Relaxed structures from a DFT study of the reaction Hf(NMe2)3* → Hf(NMe2)2* + NMe2* (further dissociation; following Hf(NMe2)4 → Hf(NMe2)3* + NMe2*; the grafted Hf is bonded to three O of the surface) on bare monoclinic HfO2(-111)

They can include metastable forms and reference structures, such as a clean host or a free molecule. Learned potentials proposed many of the starting structures, and made any amorphous part.

A slab (C8H24Hf37N4O72), relaxed in r2SCAN+rVV10 with the first 36 atoms held:
145
Lattice="11.8704 0 0 -4.9449 11.0328 0 0 0 27.5" pbc="T T F"
O 7.925 3.174 6
O 2.319 6.852 6
O -3.286 10.529 6
O 10.59 0.415 6.448
O 4.985 4.093 6.448
O -0.62 7.771 6.448
O 4.385 0.5 6.553
O -1.22 4.177 6.553
O 5.045 7.855 6.553
O 8.164 0.628 6.949
Hf 9.442 2.306 6.904
O 2.559 4.306 6.949
Hf 3.837 5.984 6.904
O -3.046 7.983 6.949
Hf -1.768 9.662 6.904
O 1.771 1.988 7.136
O 8.036 5.665 7.136
O 2.431 9.343 7.136
Hf 3.791 2.556 7.16
Hf -1.815 6.234 7.16
Hf 4.451 9.911 7.16
Hf 6.25 0.095 7.445
Hf 0.579 0.316 7.425
Hf 0.645 3.773 7.445
Hf 6.844 3.994 7.425
Hf 6.91 7.45 7.445
Hf 1.239 7.671 7.425
O 5.826 2.099 7.943
O 0.221 5.776 7.943
O 6.486 9.454 7.943
O -0.571 2.208 8.154
O 5.695 5.886 8.154
O 0.089 9.564 8.154
O 8.513 3.061 8.492
O 2.908 6.738 8.492
O -2.697 10.416 8.492
O 3.736 2.875 9.13
O -1.877 6.575 9.134
O 4.393 10.245 9.133
O 6.637 0.171 9.505
O 1.03 3.849 9.496
O 7.302 7.535 9.512
O 0.237 0.257 9.737
O 6.492 3.938 9.737
O 0.894 7.633 9.732
Hf 5.502 2.012 10.028
Hf -0.135 5.712 10.048
Hf 6.121 9.391 10.081
O 4.219 0.433 10.248
O -1.393 4.112 10.198
O 4.866 7.772 10.197
Hf -0.283 2.23 10.259
Hf 5.984 5.926 10.259
Hf 0.378 9.611 10.301
Hf 8.539 3.534 10.485
Hf 2.928 7.198 10.468
Hf -2.67 10.876 10.493
O 9.645 1.681 10.552
O 4.028 5.347 10.559
O -1.575 9.036 10.556
Hf 2.762 3.759 10.725
Hf 8.446 0.058 10.792
Hf -2.81 7.425 10.769
O 1.773 1.826 11.056
O 8.017 5.523 11.058
O 2.438 9.19 11.054
O 7.221 1.888 11.284
O 1.601 5.602 11.272
O -3.971 9.269 11.318
O 4.52 2.9 11.635
O -1.072 6.589 11.653
O 5.166 10.217 11.66
O -0.279 2.683 12.258
O 5.965 6.374 12.277
O 0.388 9.977 12.337
O 8.785 3.546 12.567
O 3.106 7.237 12.598
O -2.34 10.915 12.668
O 2.417 3.72 12.809
O -3.165 7.34 12.9
O 3.086 11.017 12.917
Hf 2.153 9.1 13.222
Hf 1.372 1.792 13.312
Hf 7.599 1.998 13.316
Hf 7.638 5.431 13.309
Hf 1.968 5.682 13.34
Hf -3.618 9.353 13.345
O 0.247 0.105 13.584
Hf 4.445 3.287 13.583
O 6.467 3.783 13.644
O 0.051 5.126 13.695
Hf -1.214 6.783 13.745
O 5.673 1.489 13.842
Hf -1.238 3.434 13.827
Hf 5.081 7.143 13.876
O 6.393 8.799 13.86
Hf -0.606 10.995 13.875
Hf 5.137 10.591 13.974
O 0.909 7.499 14.065
O 9.44 1.697 14.233
O 3.842 5.297 14.228
O 3.242 1.782 14.275
O 9.46 5.217 14.29
O -1.613 8.901 14.284
O 3.91 8.907 14.286
O 0.319 2.626 14.749
O 6.586 6.259 14.772
O 1.132 9.987 14.781
Hf 0.025 8.768 15.868
H -3.041 10.051 15.978
N 5.381 10.603 16.036
N -1.02 6.849 16.055
N -1.019 10.686 16.133
H -2.957 7.72 16.186
H 2.112 0.741 16.348
H 0.72 5.668 16.288
H 5.225 8.515 16.323
H 10.378 1.644 16.367
H -0.795 4.77 16.443
C -2.426 10.771 16.528
H 8.966 6.009 16.559
H 5.736 0.609 16.66
C -0.304 5.731 16.661
C -2.352 6.948 16.669
H 4.289 1.639 16.78
C 5.661 9.401 16.79
H 2.793 9.555 16.814
C 4.682 0.626 16.938
C 10.598 0.715 16.883
H 6.742 9.208 16.903
H -0.217 0.759 17.197
N 1.039 8.688 17.623
H -2.56 10.541 17.594
H -2.295 7.184 17.741
H 9.991 0.671 17.802
H -0.259 5.828 17.752
C 2.385 9.222 17.771
H 5.245 9.466 17.806
H 4.604 0.395 18.008
H 3.063 8.458 18.176
H 2.405 10.075 18.466
H -0.517 7.902 18.805
C 0.514 8.253 18.899
H 1.106 7.432 19.327
H 0.52 9.073 19.632

A slab (C8H24Hf37N4O72), relaxed in r2SCAN+rVV10 with the first 36 atoms held:
145
Lattice="11.8704 0 0 -4.9449 11.0328 0 0 0 27.5" pbc="T T F"
O 7.925 3.174 6
O 2.319 6.852 6
O -3.286 10.529 6
O 10.59 0.415 6.448
O 4.985 4.093 6.448
O -0.62 7.771 6.448
O 4.385 0.5 6.553
O -1.22 4.177 6.553
O 5.045 7.855 6.553
O 8.164 0.628 6.949
Hf 9.442 2.306 6.904
O 2.559 4.306 6.949
Hf 3.837 5.984 6.904
O -3.046 7.983 6.949
Hf -1.768 9.662 6.904
O 1.771 1.988 7.136
O 8.036 5.665 7.136
O 2.431 9.343 7.136
Hf 3.791 2.556 7.16
Hf -1.815 6.234 7.16
Hf 4.451 9.911 7.16
Hf 6.25 0.095 7.445
Hf 0.579 0.316 7.425
Hf 0.645 3.773 7.445
Hf 6.844 3.994 7.425
Hf 6.91 7.45 7.445
Hf 1.239 7.671 7.425
O 5.826 2.099 7.943
O 0.221 5.776 7.943
O 6.486 9.454 7.943
O -0.571 2.208 8.154
O 5.695 5.886 8.154
O 0.089 9.564 8.154
O 8.513 3.061 8.492
O 2.908 6.738 8.492
O -2.697 10.416 8.492
O 3.727 2.899 9.139
O -1.864 6.576 9.119
O 4.39 10.224 9.126
O 6.628 0.175 9.493
O 1.043 3.864 9.517
O 7.293 7.529 9.496
O 0.237 0.261 9.737
O 6.488 3.924 9.726
O 0.882 7.625 9.729
Hf 5.465 2.024 10.025
Hf 6.139 9.369 10.038
Hf -0.103 5.714 10.069
O 4.208 0.425 10.222
O -1.38 4.093 10.187
Hf 5.991 5.899 10.243
Hf -0.271 2.239 10.261
O 4.887 7.771 10.259
Hf 0.358 9.602 10.3
O 9.643 1.655 10.534
Hf 8.557 3.514 10.471
Hf 2.925 7.182 10.499
Hf -2.672 10.89 10.508
O 4.042 5.359 10.565
O -1.579 9.031 10.585
Hf 8.384 0.073 10.718
Hf -2.815 7.412 10.735
Hf 2.75 3.801 10.799
O 8.046 5.487 11.001
O 2.424 9.178 11.015
O 1.782 1.841 11.063
O 7.209 1.876 11.281
O 1.648 5.666 11.311
O -3.997 9.269 11.287
O 4.52 2.901 11.642
O -1.151 6.514 11.618
O 5.175 10.263 11.621
O -0.277 2.654 12.266
O 6.014 6.218 12.268
O 0.406 10.046 12.33
O 8.811 3.512 12.562
O -2.422 10.914 12.672
O -3.249 7.299 12.831
O 3.249 7.417 12.816
O 3.108 10.972 12.843
O 2.408 3.733 12.875
Hf 7.74 5.326 13.241
Hf 2.027 9.156 13.19
Hf 1.418 1.809 13.325
Hf 7.587 1.954 13.317
Hf -3.666 9.323 13.314
O 0.72 7.549 13.49
Hf 4.485 3.195 13.603
Hf 1.997 5.774 13.595
Hf 5.175 10.671 13.613
O 0.226 0.097 13.696
O 6.516 3.706 13.664
O 0.065 5.135 13.734
Hf -1.249 6.851 13.678
O 6.18 8.799 13.738
Hf -1.182 3.463 13.839
O 5.709 1.363 13.896
Hf 5.199 6.91 13.882
O -1.793 8.909 14.125
Hf -0.689 10.844 14.058
O 9.493 1.624 14.177
O 4.042 5.178 14.153
O 3.253 1.721 14.271
O 9.487 5.214 14.274
O 0.334 2.611 14.767
O 6.752 6.199 14.76
O 1.022 9.729 14.859
N 3.931 9.645 15.119
H 7.664 0.33 15.509
O 2.052 6.62 15.466
H 3.959 7.585 15.765
H 5.555 8.454 15.917
N -0.96 6.861 16.016
Hf 0.822 8.016 15.955
C 4.465 8.555 15.96
H -3.145 10.305 15.974
C 3.351 10.655 16.042
H 0.139 5.042 16.194
N -1.097 10.799 16.169
H 2.088 0.956 16.425
H -3.058 6.896 16.362
H -2.249 8.486 16.42
H 9.077 0.183 16.569
H -1.593 4.929 16.59
C -2.483 10.961 16.56
H 5.708 0.575 16.725
H 4.392 1.772 16.667
C -0.697 5.559 16.66
C -2.151 7.435 16.671
H 2.705 10.177 16.786
C 4.645 0.723 16.92
H 4.222 8.706 17.015
H -2.642 10.69 17.617
H -0.471 5.698 17.724
H -2.059 7.347 17.76
N 1.284 8.198 17.925
H 4.484 0.626 18.004
H 2.803 6.751 17.98
H -0.28 9.553 18.267
C 2.286 7.441 18.648
C 0.538 9.074 18.809
H 3.034 8.103 19.116
H 1.171 9.865 19.239
H 1.832 6.855 19.459
H 0.106 8.509 19.648

A slab (C8H24Hf37N4O72), relaxed in r2SCAN+rVV10 with the first 36 atoms held:
145
Lattice="11.8704 0 0 -4.9449 11.0328 0 0 0 27.5" pbc="T T F"
O 7.925 3.174 6
O 2.319 6.852 6
O -3.286 10.529 6
O 10.59 0.415 6.448
O 4.985 4.093 6.448
O -0.62 7.771 6.448
O 4.385 0.5 6.553
O -1.22 4.177 6.553
O 5.045 7.855 6.553
O 8.164 0.628 6.949
Hf 9.442 2.306 6.904
O 2.559 4.306 6.949
Hf 3.837 5.984 6.904
O -3.046 7.983 6.949
Hf -1.768 9.662 6.904
O 1.771 1.988 7.136
O 8.036 5.665 7.136
O 2.431 9.343 7.136
Hf 3.791 2.556 7.16
Hf -1.815 6.234 7.16
Hf 4.451 9.911 7.16
Hf 6.25 0.095 7.445
Hf 0.579 0.316 7.425
Hf 0.645 3.773 7.445
Hf 6.844 3.994 7.425
Hf 6.91 7.45 7.445
Hf 1.239 7.671 7.425
O 5.826 2.099 7.943
O 0.221 5.776 7.943
O 6.486 9.454 7.943
O -0.571 2.208 8.154
O 5.695 5.886 8.154
O 0.089 9.564 8.154
O 8.513 3.061 8.492
O 2.908 6.738 8.492
O -2.697 10.416 8.492
O 3.727 2.898 9.139
O -1.864 6.575 9.119
O 4.39 10.223 9.126
O 6.628 0.175 9.494
O 1.043 3.864 9.517
O 7.293 7.529 9.496
O 0.237 0.26 9.737
O 6.488 3.924 9.725
O 0.883 7.625 9.729
Hf 5.465 2.024 10.025
Hf 6.139 9.369 10.037
Hf -0.102 5.714 10.068
O 4.208 0.424 10.223
O -1.38 4.093 10.188
Hf 5.992 5.899 10.242
Hf -0.271 2.239 10.261
O 4.887 7.771 10.26
Hf 0.359 9.602 10.301
O 9.643 1.654 10.533
Hf 8.557 3.513 10.471
Hf 2.925 7.182 10.499
Hf -2.672 10.889 10.509
O 4.042 5.359 10.565
O -1.579 9.031 10.584
Hf 8.384 0.073 10.718
Hf -2.815 7.412 10.736
Hf 2.75 3.801 10.799
O 8.047 5.487 11.001
O 2.425 9.177 11.017
O 1.782 1.841 11.063
O 7.209 1.876 11.28
O 1.648 5.666 11.309
O -3.998 9.269 11.287
O 4.52 2.901 11.641
O -1.149 6.517 11.618
O 5.175 10.263 11.622
O -0.279 2.651 12.266
O 6.015 6.217 12.267
O 0.406 10.043 12.331
O 8.811 3.511 12.562
O -2.424 10.912 12.673
O -3.249 7.299 12.831
O 3.247 7.416 12.818
O 3.107 10.972 12.842
O 2.408 3.733 12.875
Hf 7.74 5.325 13.24
Hf 2.027 9.158 13.193
Hf 1.417 1.808 13.325
Hf 7.587 1.954 13.317
Hf -3.667 9.322 13.316
O 0.722 7.549 13.501
Hf 4.485 3.194 13.602
Hf 1.998 5.772 13.597
Hf 5.175 10.67 13.612
O 0.224 0.096 13.698
O 6.516 3.706 13.664
O 0.063 5.134 13.731
Hf -1.25 6.85 13.678
O 6.178 8.798 13.741
Hf -1.182 3.463 13.839
O 5.709 1.362 13.896
Hf 5.2 6.908 13.88
O -1.795 8.907 14.126
Hf -0.69 10.842 14.061
O 9.492 1.623 14.177
O 4.044 5.176 14.151
O 3.252 1.721 14.269
O 9.486 5.214 14.275
O 0.333 2.611 14.767
O 6.752 6.199 14.76
O 1.016 9.727 14.863
N 3.918 9.642 15.113
H 7.658 0.332 15.504
O 2.051 6.604 15.47
H 3.955 7.579 15.75
H 5.542 8.459 15.924
N -0.959 6.859 16.018
Hf 0.825 8.007 15.951
C 4.451 8.552 15.955
H -3.152 10.293 15.971
C 3.346 10.656 16.036
H 0.126 5.031 16.186
N -1.109 10.804 16.167
H 2.066 0.951 16.406
H -3.059 6.912 16.356
H -2.233 8.492 16.434
H 9.077 0.183 16.558
H -1.603 4.932 16.601
C -2.497 10.96 16.552
H 5.691 0.588 16.728
H 4.371 1.78 16.659
C -0.701 5.555 16.659
C -2.147 7.438 16.673
H 2.702 10.182 16.783
C 4.626 0.734 16.917
H 4.192 8.695 17.006
H -2.658 10.698 17.611
H -0.462 5.693 17.721
H -2.06 7.336 17.762
N 1.295 8.192 17.92
H 4.462 0.641 18.001
H 2.789 6.72 17.989
H -0.248 9.575 18.247
C 2.282 7.423 18.652
C 0.564 9.09 18.795
H 3.038 8.075 19.118
H 1.209 9.878 19.213
H 1.815 6.849 19.465
H 0.125 8.543 19.641

A slab (C8H24Hf37N4O72), relaxed in r2SCAN+rVV10 with the first 36 atoms held:
145
Lattice="11.8704 0 0 -4.9449 11.0328 0 0 0 27.5" pbc="T T F"
O 7.924 3.174 6
O 2.319 6.852 6
O -3.286 10.529 6
O 10.59 0.416 6.448
O 4.985 4.093 6.448
O -0.62 7.771 6.448
O 4.385 0.5 6.553
O -1.22 4.177 6.553
O 5.045 7.855 6.553
O 8.164 0.628 6.949
Hf 9.442 2.306 6.904
O 2.559 4.306 6.949
Hf 3.837 5.984 6.904
O -3.046 7.983 6.949
Hf -1.768 9.662 6.904
O 1.771 1.988 7.136
O 8.036 5.665 7.136
O 2.431 9.343 7.136
Hf 3.79 2.556 7.16
Hf -1.815 6.234 7.16
Hf 4.451 9.911 7.16
Hf 6.25 0.095 7.445
Hf 0.579 0.316 7.425
Hf 0.645 3.773 7.445
Hf 6.844 3.994 7.425
Hf 6.91 7.45 7.445
Hf 1.239 7.671 7.425
O 5.826 2.098 7.943
O 0.221 5.776 7.943
O 6.486 9.454 7.943
O -0.571 2.208 8.154
O 5.695 5.886 8.154
O 0.09 9.564 8.154
O 8.513 3.06 8.492
O 2.908 6.738 8.492
O -2.697 10.416 8.492
O 3.755 2.885 9.123
O -1.888 6.577 9.131
O 4.397 10.265 9.135
O 6.653 0.198 9.522
O 1.024 3.841 9.487
O 7.298 7.532 9.507
O 0.225 0.246 9.731
O 6.498 3.936 9.728
O 0.889 7.635 9.734
Hf 5.509 2.019 10.031
Hf -0.159 5.729 10.059
Hf 6.118 9.379 10.075
O 4.216 0.434 10.188
Hf -0.274 2.217 10.232
O -1.388 4.1 10.208
Hf 5.987 5.926 10.25
O 4.855 7.771 10.165
Hf 0.378 9.621 10.302
Hf 8.551 3.557 10.506
Hf 2.925 7.197 10.466
Hf -2.661 10.864 10.472
O 9.648 1.704 10.612
O 4.036 5.338 10.564
O -1.56 9.033 10.586
Hf 2.761 3.756 10.7
Hf 8.451 0.067 10.808
Hf -2.806 7.406 10.793
O 1.787 1.813 10.993
O 2.432 9.188 11.046
O 8.004 5.516 11.051
O 1.594 5.581 11.243
O 7.254 1.966 11.319
O -3.97 9.257 11.304
O 4.5 2.865 11.639
O -1.118 6.553 11.656
O 5.15 10.191 11.662
O -0.226 2.627 12.241
O 5.996 6.445 12.253
O 0.423 10.129 12.316
O 3.169 7.197 12.567
O -2.346 10.956 12.627
O 2.365 3.68 12.765
O 8.857 3.749 12.784
O 8.012 0.006 12.907
O -3.168 7.328 12.927
Hf 1.459 1.72 13.226
Hf 2.122 9.087 13.186
Hf 7.595 2.025 13.337
Hf 1.874 5.661 13.284
Hf -3.646 9.366 13.328
Hf 7.56 5.501 13.355
O 0.854 7.478 13.449
O 0.228 0.092 13.535
O 6.429 3.795 13.524
Hf 4.427 3.305 13.577
Hf -1.097 3.285 13.836
O -0.115 5.115 13.801
Hf -1.158 6.969 13.84
Hf 4.973 7.161 13.813
O 6.368 8.768 13.873
Hf -0.613 10.971 13.889
O 5.729 1.493 13.974
Hf 5.122 10.568 13.964
O 9.472 1.645 14.191
O 3.273 1.767 14.245
O 3.735 5.269 14.177
O -1.679 9.048 14.205
O 3.852 8.914 14.278
O 0.434 2.518 14.741
O 6.33 6.149 14.769
O 1.05 9.843 14.82
N 9.085 5.77 15.049
H 9.151 3.656 15.451
H 8.251 7.68 15.534
O -0.481 7.168 15.756
C 9.513 4.62 15.852
H -1.267 4.598 16.025
C 8.581 6.765 16.03
H -3.129 10.009 16.02
N 5.359 10.607 16.03
H 1.89 0.752 16.155
Hf -0.002 8.954 16.209
N -1.168 10.789 16.213
H 5.303 8.504 16.269
H 10.336 1.648 16.367
H 7.699 6.376 16.54
C -2.603 10.844 16.494
H 5.507 0.855 16.74
H 4.01 1.799 16.724
H -2.505 7.017 16.748
H 9.064 4.627 16.849
C 5.581 9.409 16.81
C 10.507 0.715 16.897
C 4.441 0.823 16.978
H 6.638 9.294 17.111
H 11.532 0.753 17.3
H 2.235 10.56 17.644
H -2.797 10.758 17.572
H 4.994 9.426 17.741
H 9.826 0.677 17.764
N 1.034 8.856 17.948
H 4.329 0.673 18.059
C 2.017 9.815 18.413
H 0.199 6.999 18.479
H 2.964 9.316 18.653
C 0.908 7.736 18.865
H 1.872 7.229 19.01
H 1.684 10.339 19.321
H 0.557 8.062 19.855
